Relaxed structures from a DFT study of the reaction HI* → H* + I* on Al-terminated θ-CuAl2(001) precovered with 10.9 F per nm²

They can include metastable forms and reference structures, such as a clean host or a free molecule. Learned potentials proposed many of the starting structures, and made any amorphous part.

A slab (Al64Cu24F16), relaxed in rev-vdW-DF2 with the first 48 atoms held:
104
Lattice="12.0884 0 0 0 12.0884 0 0 0 25" pbc="T T F"
Al 3.979 0.957 6
Al 10.023 0.957 6
Al 0.957 2.065 6
Al 7.001 2.065 6
Al 5.088 3.979 6
Al 11.132 3.979 6
Al 2.065 5.088 6
Al 8.11 5.088 6
Al 3.979 7.001 6
Al 10.023 7.001 6
Al 0.957 8.11 6
Al 7.001 8.11 6
Al 5.088 10.023 6
Al 11.132 10.023 6
Al 2.065 11.132 6
Al 8.11 11.132 6
Cu 0 0 7.218
Cu 6.044 0 7.218
Cu 3.022 3.022 7.218
Cu 9.066 3.022 7.218
Cu 0 6.044 7.218
Cu 6.044 6.044 7.218
Cu 3.022 9.066 7.218
Cu 9.066 9.066 7.218
Al 2.065 0.957 8.435
Al 8.11 0.957 8.435
Al 5.088 2.065 8.435
Al 11.132 2.065 8.435
Al 0.957 3.979 8.435
Al 7.001 3.979 8.435
Al 3.979 5.088 8.435
Al 10.023 5.088 8.435
Al 2.065 7.001 8.435
Al 8.11 7.001 8.435
Al 5.088 8.11 8.435
Al 11.132 8.11 8.435
Al 0.957 10.023 8.435
Al 7.001 10.023 8.435
Al 3.979 11.132 8.435
Al 10.023 11.132 8.435
Cu 0 0 9.653
Cu 6.044 0 9.653
Cu 3.022 3.022 9.653
Cu 9.066 3.022 9.653
Cu 0 6.044 9.653
Cu 6.044 6.044 9.653
Cu 3.022 9.066 9.653
Cu 9.066 9.066 9.653
Al 8.19 5.199 10.718
Al 6.938 8.217 10.682
Al 11.203 9.955 10.665
Al 0.861 2.145 10.772
Al 6.93 2.154 10.779
Al 2.056 5.112 10.797
Al 3.967 6.979 10.812
Al 10.021 7.058 10.804
Al 0.97 8.049 10.804
Al 8.192 11.246 10.812
Al 11.086 4.008 10.908
Al 4.954 4.078 10.941
Al 2.141 11.114 10.89
Al 4.048 0.991 10.987
Al 10.127 1.097 10.981
Al 4.973 10.109 11.07
Cu 6.152 0.076 12.032
Cu 2.948 3.061 12.024
Cu 6.095 6.162 11.973
Cu 0.063 12.042 12.034
Cu 8.957 9.163 12.108
Cu 9.027 3.131 12.215
Cu 12.048 5.979 12.196
Cu 2.979 8.883 12.175
Al 6.874 4.069 12.853
Al 1.999 1.041 12.978
Al 11.081 8.304 13.001
Al 10.165 11.087 12.969
Al 9.751 5.482 13.072
Al 8.049 1.158 13.231
Al 6.855 10.131 13.229
Al 7.408 7.608 13.319
Al 0.866 10.108 13.267
Al 1.286 4.166 13.384
Al 1.49 7.321 13.447
Al 4.654 7.328 13.569
Al 4.075 3.743 14.036
F 9.13 12.03 14.13
Al 10.364 2.974 14.211
F 0.078 3.094 14.23
F 8.628 6.532 14.155
Al 3.508 9.881 14.235
Al 5.514 0.465 14.291
F 4.166 5.74 14.333
F 5.889 3.903 14.393
F 2.012 0.882 14.649
F 10.2 4.702 14.714
F 7.036 1.383 14.782
F 4.513 1.927 14.752
F 6.582 10.985 14.844
F 2.47 4.01 14.889
F 1.87 10.193 14.899
F 4.193 11.395 14.902
F 1.818 7.128 15.091
F 4.314 8.52 15.081
F 10.007 2.062 15.555
